Relaxed crystal structures

MgNiPt2 (I4/mmm), relaxed in r2SCAN:
{"group": "I4/mmm", "cell": {"a": 3.951, "c": 7.299}, "sites": [["Mg", "2a", 0, 0, 0], ["Ni", "2b", 0, 0, 0.5], ["Pt", "4d", 0, 0.5, 0.25]]}

CoNiPt2 (I4/mmm), relaxed in r2SCAN:
{"group": "I4/mmm", "cell": {"a": 3.827, "c": 7.246}, "sites": [["Co", "2a", 0, 0, 0], ["Ni", "2b", 0, 0, 0.5], ["Pt", "4d", 0, 0.5, 0.25]]}

VNiPt2 (I4/mmm), relaxed in r2SCAN:
{"group": "I4/mmm", "cell": {"a": 3.812, "c": 14.924}, "sites": [["V", "4e", 0, 0, 0.1272], ["Ni", "4e", 0, 0, 0.3778], ["Pt", "4c", 0, 0.5, 0], ["Pt", "4d", 0, 0.5, 0.25]]}

V2NiPt5 (P4/mmm), relaxed in r2SCAN:
{"group": "P4/mmm", "cell": {"a": 3.874, "c": 7.583}, "sites": [["V", "1a", 0, 0, 0], ["V", "1b", 0, 0, 0.5], ["Ni", "1c", 0.5, 0.5, 0], ["Pt", "1d", 0.5, 0.5, 0.5], ["Pt", "4i", 0, 0.5, 0.2366]]}

TaMnNi2Pt4 (I4/mmm), relaxed in r2SCAN:
{"group": "I4/mmm", "cell": {"a": 5.481, "c": 7.558}, "sites": [["Ta", "2a", 0, 0, 0], ["Mn", "2b", 0, 0, 0.5], ["Ni", "4c", 0, 0.5, 0], ["Pt", "8f", 0.25, 0.25, 0.25]]}

TaVNiPt5 (P4/mmm), relaxed in r2SCAN:
{"group": "P4/mmm", "cell": {"a": 3.924, "c": 7.659}, "sites": [["V", "1a", 0, 0, 0], ["Ta", "1b", 0, 0, 0.5], ["Ni", "1c", 0.5, 0.5, 0], ["Pt", "1d", 0.5, 0.5, 0.5], ["Pt", "4i", 0, 0.5, 0.2417]]}

TaVNiPt5 (P4/mmm), relaxed in r2SCAN:
{"group": "P4/mmm", "cell": {"a": 3.896, "c": 7.78}, "sites": [["Ta", "1a", 0, 0, 0], ["V", "1b", 0, 0, 0.5], ["Ni", "1c", 0.5, 0.5, 0], ["Pt", "1d", 0.5, 0.5, 0.5], ["Pt", "4i", 0, 0.5, 0.2396]]}
